Relaxed point defects in Li6CdGe3Te2Se4S4 (P1)

Each is one defect in a periodic cell, named by the atoms that it adds and removes. Nearby atoms may have rearranged, and its site needn't be the most stable one. Unless it was free, the lattice is the bulk crystal's, which may come from another functional.

Cd in place of one Se atom (Cd4Ge9Li18S12Se11Te6, charge -4), loosely relaxed in r2SCAN:
60
Lattice="-8.179 5.72 0.069 1.9452 2.8366 10.1874 8.1627 11.4169 -0.0977" pbc="T T T"
Te 1.933 7.266 0.081
Te -6.154 7.303 0.322
Li -2.275 8.244 1.677
Te -0.856 4.555 1.832
Se 4.101 9.852 1.849
Li 5.853 13.736 1.775
Te -0.457 10.221 1.881
Li -2.27 13.885 1.929
Se -4.141 4.011 1.964
Se -4.162 9.765 2.117
Ge 2.01 14.242 2.061
Te -0.192 15.694 2.11
Ge 1.904 8.634 2.502
Ge 1.916 2.864 2.735
Cd -3.124 6.006 3.862
Cd -0.826 7.694 4.04
Cd 4.251 11.389 3.969
Li 0.483 4.792 4.11
Se 2.003 12.926 4.055
Se 6.39 12.983 4.114
Li -0.092 11.485 4.328
Se -2.052 13.017 4.295
Cd -3.973 11.136 4.402
Li 0.236 17.228 4.41
Se 1.885 6.725 4.515
Se -5.615 6.902 4.488
Se 4.403 15.774 5.937
S -0.159 9.812 6
Ge 6.244 14.314 6.123
Li 1.975 14.547 6.073
S -0.213 15.67 6.141
Ge 6.135 8.692 6.173
Se 4.095 9.962 6.208
S -0.067 4.103 6.256
Li 1.871 8.549 6.26
Ge -2.09 8.372 6.406
Li -6.115 8.552 6.44
Se -4.001 9.939 6.725
Li -0.086 11.573 7.778
S 6.067 12.933 7.836
Li -3.988 6.101 8.032
Li 8.059 11.542 7.97
Li 3.936 11.863 8.042
S -2.035 13.073 7.992
S 1.871 13.159 8.044
Li 0.009 5.731 8.206
Li 4.043 6.234 8.201
S -1.92 7.191 8.332
S 1.924 7.354 8.304
S 2.01 18.612 8.323
S -0.107 10.142 9.744
Li 6.267 14.016 9.918
Ge 1.548 14.384 9.871
S -0.194 15.758 9.938
Ge 1.616 8.775 9.959
S 8.207 15.406 9.981
Te 3.898 15.652 10.033
Ge 1.916 2.825 10.087
Li -2.012 14.153 10.148
Li -1.884 8.547 10.192

Cd in place of one Se atom (Cd4Ge9Li18S12Se11Te6, charge +3, atomic moments summing to 0.6 μB), loosely relaxed in r2SCAN:
60
Lattice="-8.179 5.72 0.069 1.9452 2.8366 10.1874 8.1627 11.4169 -0.0977" pbc="T T T"
S 6.371 12.493 0.007
Ge 0.057 16.998 0.031
Li -3.678 5.683 0.109
S -1.827 12.495 0.061
Li -1.955 8.105 1.841
Se -4.064 4.06 1.939
Se -4.032 9.658 1.932
Se 4.163 9.747 1.907
Li -2.087 13.864 1.945
Li -2.092 2.533 1.978
Te -0.022 4.352 2.048
Ge 2.192 8.455 2.097
Te 0.074 9.992 2.081
Ge 2.154 14.146 2.128
Ge -6.093 8.553 2.159
Te -0.016 15.629 2.207
Cd -3.769 11.442 3.854
Cd -3.945 5.624 4.075
Se -6.182 7.134 4.082
Se 2.204 7.157 4.082
Cd 4.276 11.305 4.095
Se 2.2 12.976 4.144
Se -1.877 7.231 4.17
Se 6.285 13.091 4.185
Se -1.753 13 4.258
Li 0.123 5.828 4.499
Li 8.068 11.44 4.516
Li 0.22 11.484 4.486
Ge -2.092 9.314 5.311
Ge 6.115 14.37 6.142
Li 1.949 8.597 6.202
Cd -6.099 8.693 6.216
S -0.16 9.84 6.177
Se 4.217 9.851 6.256
Ge -1.952 14.286 6.281
Li 1.951 14.39 6.331
S -0.149 15.566 6.276
Se 4.234 15.801 6.315
S -0.147 4.286 6.383
S -3.737 9.323 6.884
Li -3.971 6.667 7.725
Li 4.112 5.971 7.757
Li 4.117 11.794 7.928
S -2.019 12.832 7.921
S 6.182 13.001 7.886
Li -0.017 11.433 8.06
Li 8.137 14.182 8.137
S 2.06 7.2 8.201
S 2.035 12.912 8.229
Li -0.149 16.833 8.299
S 1.899 18.563 8.364
Li 0.407 5.558 8.499
Ge 2.034 8.531 9.947
S 0.216 9.756 10.006
Te 4.249 9.949 10.043
Li -1.758 13.899 9.977
Ge 1.969 14.176 10.001
Te 4.088 15.802 9.998
Li 6.156 14.036 10.077
Te -4.071 9.985 10.16

Cd in place of one Se atom (Cd4Ge9Li18S12Se11Te6, charge +1, atomic moments summing to 0.6 μB), loosely relaxed in r2SCAN:
60
Lattice="-8.179 5.72 0.069 1.9452 2.8366 10.1874 8.1627 11.4169 -0.0977" pbc="T T T"
Li -2.142 2.477 1.849
Se -4.101 4.062 1.937
Se 4.055 9.773 1.87
Li -2.058 14.018 1.898
Te -0.215 4.407 2.007
Li -2.172 8.16 1.96
Ge 2.033 8.553 2.045
Se -4.002 9.894 1.966
Te -0.132 10.018 2.05
Ge 2.107 14.201 2.096
Te 0.027 15.815 2.103
Ge -6.074 8.619 2.241
Cd 4.151 6.048 3.66
Cd 4.18 11.354 4.048
Cd -3.936 5.627 4.116
Se 1.951 7.354 4.091
Se 2.001 12.908 4.052
Se 6.253 12.99 4.072
Se -1.884 7.261 4.227
Se -1.892 13.088 4.224
Li 0.006 5.744 4.401
Se -5.995 7.323 4.422
Li -0.075 11.442 4.434
Li 8.244 11.606 4.507
Ge 6.139 14.341 6.03
S -0.179 4.163 6.145
S -0.322 9.921 6.198
Li 1.837 14.274 6.243
Ge -2.012 14.396 6.234
Se 4.103 15.533 6.186
S -0.165 15.601 6.164
Ge -2.094 8.583 6.252
Li 1.775 8.743 6.305
Se 4.142 9.931 6.253
Cd -4.735 8.699 6.353
S 6.279 12.976 7.816
Li 4.132 11.887 7.945
S -2.025 12.972 7.91
Li 8.321 14.212 7.865
Li 4.201 17.371 7.932
S -1.958 7.14 7.955
Li -0.032 5.757 8.083
Li -0.106 11.423 8.106
Li -0.08 16.942 8.113
Li 4.015 6.462 8.19
S 1.873 7.317 8.23
S 1.955 12.917 8.232
S 2.17 18.756 8.201
Li -1.779 8.296 9.965
Ge 1.764 8.621 10
Te -3.903 10.086 10.022
Li 6.336 14.017 9.979
Li -1.774 14.091 9.979
Ge 1.886 14.216 9.981
S 0.233 3.984 10.068
S -0.007 9.9 10.07
Te 4.057 9.995 10.052
S 0.132 15.539 10.128
Te 4.095 15.668 10.069
Ge -6.009 8.606 10.154

Cd in place of one Te atom (Cd4Ge9Li18S12Se12Te5, charge +2), loosely relaxed in r2SCAN:
60
Lattice="-8.179 5.72 0.069 1.9452 2.8366 10.1874 8.1627 11.4169 -0.0977" pbc="T T T"
S -1.819 6.946 0.021
S -1.783 12.689 0.024
Ge -5.934 8.518 1.733
Li -2.103 2.503 2.024
Se -4.101 4.099 1.977
Li -2.103 8.226 2.019
Se 4.092 9.755 1.977
Se -4 9.899 2.006
Te 0.038 4.258 2.093
Te -0.039 10.015 2.146
Li -2.177 13.814 2.078
Ge 2.158 14.136 2.083
Te -0.033 15.667 2.107
Ge 2.101 8.503 2.217
Se -6.114 7.296 3.811
Cd 4.172 11.33 4.149
Se 2.023 12.944 4.091
Cd -4.038 5.683 4.191
Se 1.993 7.227 4.227
Se 6.208 12.986 4.202
Cd -4.097 11.231 4.257
Se -2.009 7.399 4.373
Li 8.2 11.572 4.395
Se -2.033 12.94 4.403
Li -0.117 5.783 4.487
Li -0.037 11.486 4.513
Li 1.815 2.884 6.114
S -0.192 4.172 6.218
Ge 6.161 14.316 6.189
S -0.141 15.586 6.198
Li 1.913 14.3 6.325
Ge -1.946 14.363 6.304
Se 4.129 15.594 6.251
Ge -2 8.642 6.398
Li 1.661 8.674 6.368
Se 4.148 9.841 6.355
S -0.262 9.989 6.355
Li 3.94 7.205 6.716
Se -4.1 9.917 6.66
S 6.162 12.931 7.911
Li 4.121 17.5 7.928
Li 4.06 11.87 8.003
Li -0.115 5.623 8.14
S -2 7.244 8.088
S -2.093 12.96 8.089
Li -0.177 16.991 8.159
S 1.909 18.539 8.156
Li -0.082 11.433 8.306
S 1.916 12.906 8.301
S 2.061 7.12 8.384
Cd -4.073 11.271 9.14
Ge 9.618 13.749 9.925
Li 6.264 13.978 10.001
Te 4.115 15.668 10.035
Li -1.721 8.329 10.101
Li -1.746 14.134 10.115
Ge 1.906 14.201 10.058
S 8.291 15.404 10.095
Ge 1.93 8.543 10.152
Te 4.128 10.01 10.152

Cd in place of one Te atom (Cd4Ge9Li18S12Se12Te5, charge +4), loosely relaxed in r2SCAN:
60
Lattice="-8.179 5.72 0.069 1.9452 2.8366 10.1874 8.1627 11.4169 -0.0977" pbc="T T T"
S -1.925 6.906 0.165
S -1.224 11.11 1.287
Se -4.162 4.014 1.847
Li -2.056 8.656 1.785
Li -2.204 2.412 1.853
Se 4.111 9.743 1.875
Se -4.329 9.814 1.945
Li -2.081 13.686 1.888
Te -0.173 15.626 1.908
Ge 2.014 14.248 1.989
Te -0.175 4.249 2.117
Ge 2.503 8.133 2.129
Ge -6.245 8.436 2.169
Cd -0.205 11.308 3.706
Cd -3.955 5.779 3.938
Se 1.962 12.856 3.947
Se -1.943 7.54 4.028
Se -6.211 7.153 4.119
Se 1.901 7.265 4.111
Cd 4.249 11.363 4.084
Se 6.226 13.011 4.076
Cd -4.172 11.222 4.18
Li 8.08 11.368 4.223
Se -2.208 13.074 4.295
Li -0.225 5.801 4.418
S -0.226 10.092 5.988
Ge 6.141 14.409 6.032
Se 4.145 15.713 6.034
S -0.186 4.196 6.125
Ge -2.07 8.687 6.094
Li 1.955 14.495 6.095
Li 1.819 2.863 6.206
Ge 5.964 8.77 6.228
S -0.286 15.552 6.162
Li 1.722 8.668 6.341
Se 3.942 9.943 6.267
Li -0.369 12.584 6.261
Se -4.102 9.89 6.371
Li 7.999 11.826 7.488
Li -4.019 6.313 7.709
Li 3.965 11.99 7.727
S 6.004 13.025 7.747
S -1.899 7.347 7.801
S -2.061 13.015 7.945
Li 3.994 6.175 7.951
Li -0.077 5.64 8.1
S 1.746 12.933 8.108
S 1.946 18.546 8.156
S 1.879 7.275 8.274
Li -0.173 11.065 8.399
Li 6.448 13.91 9.825
Ge 2.138 14.104 9.84
Ge 1.867 2.779 9.885
Li -1.892 8.341 9.944
Te 3.907 10.109 10.013
S 8.23 15.419 9.972
Te 4.123 15.644 9.951
Ge 1.764 8.429 10.108
Te -4.143 9.978 10.09
Li -2.083 13.99 10.062

Cd in place of one Te atom (Cd4Ge9Li18S12Se12Te5, charge -2), loosely relaxed in r2SCAN:
60
Lattice="-8.179 5.72 0.069 1.9452 2.8366 10.1874 8.1627 11.4169 -0.0977" pbc="T T T"
S -1.728 7.226 0.047
Te 2.157 7.015 0.064
Te -6.043 7.34 0.102
Cd -0.658 9.372 1.593
Li -2.291 13.919 1.809
Li -2.316 2.424 1.919
Se 3.827 9.707 1.942
Se -3.232 9.994 1.903
Se -4.147 4.148 1.964
Ge 2.021 14.259 1.993
Te -0.138 15.751 2.014
Te -0.474 4.336 2.116
Li -3.031 7.581 2.093
Ge 2.15 3.212 2.324
Ge 1.764 8.431 2.326
Cd 4.119 11.315 4.036
Se 1.983 12.961 3.98
Cd -3.81 11.341 4.089
Cd -4.022 5.639 4.243
Se 2.101 6.976 4.219
Se -6.136 7.228 4.226
Se 6.16 13.01 4.162
Se -1.902 13.157 4.197
Se -1.879 7.281 4.284
Li 8.142 11.531 4.305
Li -0.027 5.662 4.476
Li -0.068 11.593 4.544
S -0.133 9.902 6.164
Ge 6.143 14.291 6.198
Ge -1.986 14.423 6.228
Li 1.819 14.379 6.17
S -0.194 15.714 6.159
Li 1.91 2.906 6.266
S -0.208 4.142 6.273
Li 1.882 8.525 6.284
Ge -1.965 8.643 6.256
Se -3.963 9.932 6.314
Se 4.114 9.892 6.255
Se 4.13 15.592 6.288
S 6.106 12.901 7.902
S -2.013 13.021 7.928
Li 4.052 6.187 7.991
S -1.96 7.303 8.009
Li 8.171 11.525 8.006
Li 4 11.766 8.036
Li -4.04 6.165 8.072
Li -0.022 11.508 8.075
S 1.937 12.983 8.064
Li -0.096 5.66 8.23
S 2.032 18.73 8.235
S 1.866 7.257 8.342
S 0.141 15.706 9.931
Ge 1.965 2.888 10.033
Li -1.825 8.535 9.994
Li 6.293 13.978 10.001
Ge 1.756 14.142 10.012
Li -1.626 14.168 9.97
Te 4.078 15.695 10.034
Ge 1.865 8.51 10.149
S 8.226 15.426 10.06

Cd in place of one Te atom (Cd4Ge9Li18S12Se12Te5, charge -4), relaxed in r2SCAN:
60
Lattice="-8.179 5.72 0.069 1.9452 2.8366 10.1874 8.1627 11.4169 -0.0977" pbc="T T T"
Te 2.046 7.127 0.001
Te -6.069 7.281 0.088
Se -3.653 9.796 1.818
Li -2.229 13.809 1.831
Li -2.247 2.436 1.893
Se 3.995 9.674 1.903
Se -4.121 4.112 1.967
Te -0.633 4.532 2.026
Li -2.248 7.825 2.017
Ge 2.038 14.243 1.981
Te -0.168 15.703 2.014
Ge 2.111 3.123 2.326
Ge 1.748 8.594 2.35
Cd -0.683 10.385 2.471
Cd -3.816 11.252 4.015
Cd 4.177 11.309 3.964
Se 2.04 12.965 3.986
Se 6.229 13.012 4.138
Cd -3.933 5.652 4.183
Se 2.155 6.964 4.197
Se -1.818 12.994 4.213
Se -6.074 7.129 4.297
Li 0.052 5.652 4.44
Se -1.813 7.28 4.364
Li 0.011 17.216 4.354
Li 0.058 11.565 4.77
Ge 6.143 8.68 6.108
Li 1.832 14.404 6.14
S -0.209 15.689 6.119
Se 4.057 9.934 6.202
Ge 6.18 14.276 6.183
Se 4.178 15.574 6.244
Li 1.95 2.872 6.271
S -0.166 4.129 6.252
Li 1.909 8.474 6.251
Ge -1.942 8.632 6.332
Se -3.943 9.922 6.317
S -0.096 9.853 6.332
S 6.109 12.877 7.881
S -2.058 13.018 7.914
Li 4.046 6.157 7.99
Li 3.946 11.785 7.983
S 1.866 12.977 7.983
Li 4.078 17.529 7.971
S -2.008 7.242 8.051
Li -0.083 11.559 8.092
Li -0.053 17.159 8.067
Li -0.098 5.661 8.215
S 1.975 18.681 8.233
S 1.868 7.211 8.291
S 0.034 15.633 9.915
Ge 1.941 2.86 10.025
Ge 1.747 8.613 10.009
S 0.028 10.023 9.992
Ge 1.666 14.025 10.011
Li 6.27 13.959 9.997
Li -1.82 14.172 9.965
S 8.203 15.41 10.037
Te 4.054 15.671 10.026
Li -1.849 8.489 10.052

Cd in place of one Ge atom (Cd4Ge8Li18S12Se12Te6, charge -2), loosely relaxed in r2SCAN:
60
Lattice="-8.179 5.72 0.069 1.9452 2.8366 10.1874 8.1627 11.4169 -0.0977" pbc="T T T"
Li -2.131 2.507 1.943
Li -2.219 8.209 1.935
Se 4.05 9.811 1.881
Se -3.921 9.961 1.88
Se -4.124 4.066 1.986
Li -2.161 13.925 1.95
Te -0.103 15.734 2.046
Te -0.293 4.455 2.094
Ge 2.069 8.514 2.095
Te -0.1 9.996 2.052
Ge 2.046 14.25 2.089
Cd -6.11 8.547 2.372
Cd -3.971 11.333 4.049
Se 2.036 7.266 4.085
Cd 4.165 11.382 4.082
Se 1.985 12.95 4.063
Cd -4.041 5.672 4.213
Se 6.237 12.997 4.161
Se -1.953 7.319 4.251
Se -1.975 13.073 4.265
Li 8.121 11.41 4.413
Li -0.091 11.502 4.418
Li -0.048 5.785 4.457
Se -6.193 7.028 4.499
S -0.164 4.179 6.236
Ge -2.029 8.648 6.231
S -0.217 9.944 6.187
Ge 6.205 14.3 6.178
Li 1.883 2.849 6.338
Li 1.804 8.633 6.302
Se -4.055 9.927 6.281
Se 4.09 9.907 6.255
Ge -2.044 14.346 6.273
Li 1.843 14.357 6.266
Se 4.172 15.535 6.26
S -0.231 15.602 6.258
Li -4.125 6.173 7.939
S -2.019 7.232 7.924
Li 4.045 11.852 7.946
S 6.154 12.908 7.894
Li 4.011 6.089 7.987
S -2.094 12.981 7.991
Li -0.155 11.434 8.144
Li -0.082 5.676 8.199
S 1.91 12.938 8.235
Li -0.083 17.122 8.155
S 1.891 7.256 8.283
S 1.894 18.583 8.252
Li 6.358 14.037 9.931
Li -1.898 8.355 9.992
Li -1.805 14.129 10.024
Ge 1.876 14.235 10
Ge -6.229 8.543 10.053
Ge 1.739 8.546 10.063
Te -4.103 9.947 10.082
S -0.019 9.869 10.072
Te 4.022 9.987 10.066
S 8.258 15.441 10.083
S 0.124 15.543 10.132
Te 4.088 15.703 10.05

Cd in place of one Ge atom (Cd4Ge8Li18S12Se12Te6, charge -1, atomic moments summing to 0.6 μB), loosely relaxed in r2SCAN:
60
Lattice="-8.179 5.72 0.069 1.9452 2.8366 10.1874 8.1627 11.4169 -0.0977" pbc="T T T"
Li -2.19 2.496 1.938
Se 4.06 9.791 1.887
Se -3.885 9.997 1.944
Se -4.143 4.092 1.974
Te -0.311 4.425 2.039
Li -2.185 8.234 1.958
Li -2.15 13.919 1.957
Ge 2.078 8.503 2.098
Te -0.073 9.998 2.066
Ge 2.046 14.243 2.081
Te -0.089 15.758 2.054
Cd -6.085 8.656 2.312
Se 2.018 7.249 4.096
Cd -3.977 11.364 4.144
Cd 4.166 11.375 4.076
Se 1.992 12.957 4.06
Cd -4.025 5.637 4.221
Se 6.232 13.003 4.15
Se -1.947 7.295 4.264
Se -1.964 13.064 4.284
Li -0.036 5.75 4.446
Se -6.164 7.068 4.373
Li -0.072 11.496 4.419
Li 8.123 11.448 4.452
S -0.17 4.17 6.224
S -0.221 9.938 6.201
Ge 6.194 14.293 6.174
Li 1.82 2.81 6.339
Ge -1.975 8.594 6.264
Li 1.815 8.654 6.279
Se 4.104 9.905 6.258
Li 1.844 14.338 6.271
Ge -2.029 14.36 6.281
Se 4.161 15.532 6.268
S -0.213 15.604 6.262
Se -4.062 9.829 6.359
Li 3.965 6.258 7.925
Li 4.051 11.858 7.94
S 6.161 12.902 7.886
Li -4.114 6.144 7.96
S -2.005 7.203 7.966
S -2.087 12.974 7.987
Li -0.141 11.446 8.149
Li -0.076 5.651 8.203
S 1.915 12.927 8.239
Li -0.096 17.095 8.18
S 1.891 18.557 8.245
S 1.844 7.287 8.264
Te -4.138 9.978 9.947
Li 6.338 14.016 9.932
Ge 1.897 2.793 9.973
Li -1.885 8.372 10.011
Ge 1.727 8.59 10.038
Li -1.796 14.116 10.033
Ge 1.884 14.222 10.002
Te 4.087 15.699 10.049
S -0.034 9.904 10.09
Te 4.028 9.982 10.057
S 8.236 15.435 10.072
S 0.131 15.526 10.149

Ge in place of one S atom (Cd3Ge10Li18S11Se12Te6, charge -2), loosely relaxed in r2SCAN:
60
Lattice="-8.179 5.72 0.069 1.9452 2.8366 10.1874 8.1627 11.4169 -0.0977" pbc="T T T"
Te -6.313 7.422 0.293
Ge -2.207 6.403 0.956
Se -3.74 4.496 1.518
Se 4.066 9.747 1.785
Li -1.917 2.759 1.855
Te -0.197 4.861 1.895
Li -2.17 13.856 1.936
Ge 2.084 8.466 1.96
Te -0.08 9.956 1.961
Se -4.307 9.877 2.082
Te -0.216 15.692 2.135
Li -2.343 8.593 2.291
Ge 2.197 14.298 2.307
Ge 1.822 2.831 2.78
Cd -3.755 5.539 3.982
Se 2.057 7.344 4.034
Cd 4.178 11.39 3.962
Se 6.296 13.014 4.018
Cd -4.02 11.388 4.2
Se 1.906 12.693 4.187
Se -1.828 7.372 4.31
Se -1.944 12.996 4.281
Li 0.075 5.808 4.477
Li -0.127 11.312 4.451
Li -0.018 17.119 4.463
Se -5.946 6.816 4.567
Ge 6.283 14.257 6.071
Se 4.257 15.496 6.084
S -0.07 4.132 6.152
Li 1.872 8.682 6.176
Se 4.163 9.929 6.178
Li 1.893 14.267 6.172
Ge -2.021 8.616 6.308
Ge -2.013 14.35 6.259
S -0.178 15.572 6.251
Se -4.046 9.884 6.396
S -0.211 9.914 6.354
Li -6.249 8.487 6.462
Li 4.107 11.925 7.825
S 6.243 12.898 7.805
Li 4.01 17.442 7.831
Li -0.143 11.729 7.899
S 1.912 7.134 8.013
S -2.038 7.165 7.956
S -2.122 12.992 8
Li 4.034 6.06 8.05
Li -0.073 5.593 8.164
S 1.937 12.924 8.194
Li -0.009 17.106 8.201
S 1.967 18.678 8.399
Ge 1.639 8.686 9.556
Li -2.711 8.39 9.745
Te 4.052 10.024 9.874
Li 6.258 14.064 9.859
Ge 1.901 14.258 9.949
Li -1.915 14.024 10.116
Ge 9.982 14.279 10.089
S 0.041 15.425 10.133
S 8.138 15.504 10.105
Te 4.033 15.723 10.11

Ge in place of one S atom (Cd3Ge10Li18S11Se12Te6, charge -1, atomic moments summing to 0.5 μB), loosely relaxed in r2SCAN:
60
Lattice="-8.179 5.72 0.069 1.9452 2.8366 10.1874 8.1627 11.4169 -0.0977" pbc="T T T"
S -1.884 12.541 -0.002
S 6.338 12.678 0.016
Te 2.11 12.821 0.036
Li -3.843 5.549 0.11
Te -6.073 7.226 0.317
Te -1.256 5.455 1.519
Se 4.028 9.736 1.885
Li -1.934 2.77 1.972
Ge 2.088 8.36 1.978
Te -0.147 9.778 1.978
Li -2.202 13.834 1.975
Se -4.236 3.977 2.122
Li -2.332 7.993 2.136
Se -4.16 9.639 2.091
Te -0.198 15.696 2.188
Ge 1.93 14.186 2.262
Ge 1.722 3.005 2.57
Se 1.967 7.085 3.96
Cd 4.192 11.443 3.986
Li -0.034 5.433 4.133
Se 6.279 13.055 4.147
Cd -3.946 5.649 4.244
Cd -4.009 11.231 4.18
Se 1.918 12.844 4.221
Se -1.989 12.947 4.301
Li -0.099 11.297 4.355
Se -6.089 7.07 4.45
Se -1.822 7.288 4.47
Li -0.021 17.172 4.567
Li 1.89 8.464 6.123
S -0.104 4.177 6.199
Ge 6.04 8.652 6.168
Se 4.043 9.939 6.155
Ge 6.27 14.304 6.199
Li 2.027 14.469 6.245
S -0.238 15.518 6.273
Se 4.279 15.616 6.343
Li 1.883 2.795 6.438
Ge -2.064 8.544 6.436
Se -4.038 9.849 6.458
S -0.177 9.919 6.458
Li 0.007 12.509 7.226
S 6.251 12.915 7.912
Li 4.187 11.799 7.954
S -2.143 13.007 7.958
S 2.013 7.059 8.05
Li 4.093 17.56 8.084
Li -0.023 5.642 8.204
Li 4.101 5.951 8.152
S -1.97 7.258 8.215
S 2.122 13.024 8.203
Li -0.042 17.062 8.24
S 1.958 18.618 8.426
Ge -0.18 10.292 8.84
Ge 1.709 8.799 9.377
Te 4.189 9.856 9.955
Li 6.41 14.047 9.974
Ge 1.898 14.195 10.044
Ge 1.943 2.85 10.175
Li -1.795 13.843 10.164

Ge in place of one Se atom (Cd3Ge10Li18S12Se11Te6, charge -2), loosely relaxed in r2SCAN:
60
Lattice="-8.179 5.72 0.069 1.9452 2.8366 10.1874 8.1627 11.4169 -0.0977" pbc="T T T"
S -1.942 6.995 0.066
Li -3.785 11.175 0.054
S -1.882 12.654 0.05
Li -2.095 2.562 1.887
Se -4.119 4.15 1.931
Se 4.057 9.831 1.876
Te 0.029 4.232 2.042
Ge -5.838 8.266 2.041
Li -2.099 14.007 1.994
Te 0.007 15.854 1.966
Li -2.224 8.265 2.074
Ge 2.081 8.527 2.127
Te -0.084 10.021 2.097
Ge 2.083 14.269 2.07
Se -4.035 9.973 2.269
Se 1.98 12.971 4.047
Se 2.017 7.318 4.126
Cd 4.152 11.376 4.079
Se 6.207 13.01 4.127
Cd -3.997 5.706 4.185
Se -6.118 7.228 4.298
Se -1.863 7.236 4.285
Se -1.993 13.104 4.309
Li 0.028 5.675 4.393
Li 8.194 11.514 4.366
Li -0.121 11.495 4.489
Cd -4.039 11.344 4.627
S -0.215 4.133 6.22
Ge 6.13 14.309 6.152
Se 4.098 15.558 6.221
Ge -2.077 8.55 6.334
Li 1.738 8.743 6.273
S -0.281 9.946 6.259
Se 4.129 9.918 6.278
Li 1.83 14.337 6.287
Ge -1.962 14.416 6.288
S -0.168 15.693 6.253
Li 1.54 2.586 6.376
Ge -4.346 9.529 6.53
Li 3.945 6.641 7.598
Li -4.097 6.197 7.903
S 6.086 12.93 7.881
S -1.899 7.056 7.994
Li 4 11.848 7.981
S -2.033 13.066 8.031
Li 0.006 5.612 8.189
S 1.816 7.385 8.248
Li 7.961 11.325 8.186
Li -0.164 11.368 8.224
S 1.8 18.376 8.248
S 1.872 12.941 8.281
Te -4.083 10.038 9.112
Li -1.913 8.391 9.898
Ge -6.176 8.543 9.855
Li 6.372 14.061 9.907
Ge 1.861 14.243 10.047
S 8.315 15.426 10.031
Te 4.077 15.709 10.041
Ge 1.784 8.535 10.115
Te 4.052 9.988 10.104

Ge in place of one Se atom (Cd3Ge10Li18S12Se11Te6, charge -1, atomic moments summing to 0.5 μB), loosely relaxed in r2SCAN:
60
Lattice="-8.179 5.72 0.069 1.9452 2.8366 10.1874 8.1627 11.4169 -0.0977" pbc="T T T"
S -1.962 6.983 0.074
S -1.864 12.681 0.057
Li -2.086 2.534 1.911
Se -4.091 4.146 1.937
Se 4.058 9.818 1.892
Ge -5.864 8.307 2.039
Li -2.211 8.28 2.046
Li -2.06 14.039 2.005
Te 0.066 15.915 2.001
Te 0.027 4.229 2.053
Ge 2.076 8.532 2.126
Se -4.048 9.972 2.12
Te -0.083 10.03 2.106
Ge 2.107 14.27 2.073
Se 1.988 12.972 4.044
Se 1.982 7.322 4.136
Cd 4.162 11.373 4.088
Se 6.235 12.996 4.146
Cd -3.95 5.674 4.179
Se -1.839 7.232 4.245
Se -2.012 13.049 4.293
Li 0.028 5.664 4.393
Se -5.916 7.441 4.392
Cd -4.1 11.365 4.418
Li -0.105 11.487 4.5
Li 0.141 17.349 4.499
S -0.271 4.174 6.232
Ge 6.102 14.303 6.156
Se 4.067 15.544 6.211
S -0.187 15.671 6.207
Ge -2.03 8.489 6.302
Li 1.744 8.737 6.305
S -0.295 9.931 6.272
Se 4.117 9.902 6.276
Li 1.802 14.318 6.29
Ge -1.988 14.397 6.254
Ge -4.256 9.596 6.448
Li 1.426 2.639 6.457
Li 3.923 6.671 7.76
Li -4.099 6.119 7.94
S 6.081 12.924 7.879
S -1.925 7.036 7.981
Li 3.989 11.853 7.97
S -2.031 13.032 7.991
Li -0.023 5.605 8.213
Li 7.945 11.293 8.154
Li -0.152 11.363 8.245
S 1.799 18.356 8.239
S 1.783 7.37 8.282
S 1.864 12.943 8.29
Te -4.143 9.946 9.154
Li -1.899 8.352 9.903
Ge -6.235 8.496 9.87
Li 6.347 14.026 9.923
S 8.292 15.403 10.038
Te 4.092 15.704 10.047
Ge 1.774 8.545 10.133
Te 4.037 9.994 10.093
Li -1.826 14.067 10.135
Ge 1.861 14.248 10.051

Ge in place of one Te atom (Cd3Ge10Li18S12Se12Te5, charge -2), loosely relaxed in r2SCAN:
60
Lattice="-8.179 5.72 0.069 1.9452 2.8366 10.1874 8.1627 11.4169 -0.0977" pbc="T T T"
Ge -0.193 11.195 0.054
Li -1.989 8.195 1.944
Se 3.932 9.749 1.858
Se -3.933 9.757 1.95
Li -2.258 13.905 1.902
Li -2.161 2.509 1.954
Se -4.118 4.123 1.969
Ge 2.079 14.201 2.04
Te -0.105 15.711 2.029
Te -0.109 4.319 2.059
Ge 1.72 8.679 2.144
Ge -6.035 8.59 2.18
Ge -0.277 10.145 2.241
Cd 4.12 11.312 3.987
Se 2.009 7.226 4.071
Cd -3.983 11.431 4.072
Se 2.026 13.003 4.068
Cd -3.997 5.664 4.18
Se -6.155 7.257 4.158
Se 6.183 13.001 4.157
Se -1.911 13.064 4.239
Se -1.934 7.301 4.262
Li 8.123 11.487 4.336
Li -0.019 11.482 4.438
Li -0.012 5.772 4.464
S -0.21 4.18 6.229
Ge -1.993 8.65 6.241
S -0.187 9.924 6.243
Se 4.104 9.907 6.229
Ge 6.148 14.304 6.174
Ge -2.026 14.373 6.234
Se 4.112 15.579 6.247
S -0.211 15.654 6.19
Li 1.864 2.921 6.275
Li 1.841 8.581 6.252
Se -4.033 9.925 6.271
Li 1.809 14.328 6.341
Li 4.062 6.147 7.908
S 6.127 12.929 7.89
Li 4.044 17.541 7.945
S -2.053 7.262 7.958
Li 4.015 11.814 7.986
S -2.04 12.988 7.953
Li -0.12 5.686 8.188
Li -0.066 11.445 8.19
Li -0.091 17.081 8.188
S 1.917 18.656 8.216
S 1.915 7.193 8.253
S 1.913 12.939 8.288
Ge 1.883 2.809 10.016
Li -1.835 8.358 10.019
Ge 1.898 8.538 9.993
Li 6.287 14.041 9.976
Li -1.811 14.085 10.033
Te 4.058 15.693 10.027
S 0.083 9.771 10.148
Te -4.096 10.012 10.13
Te 4.067 9.974 10.135
S 0.064 15.511 10.117
S 8.232 15.461 10.076
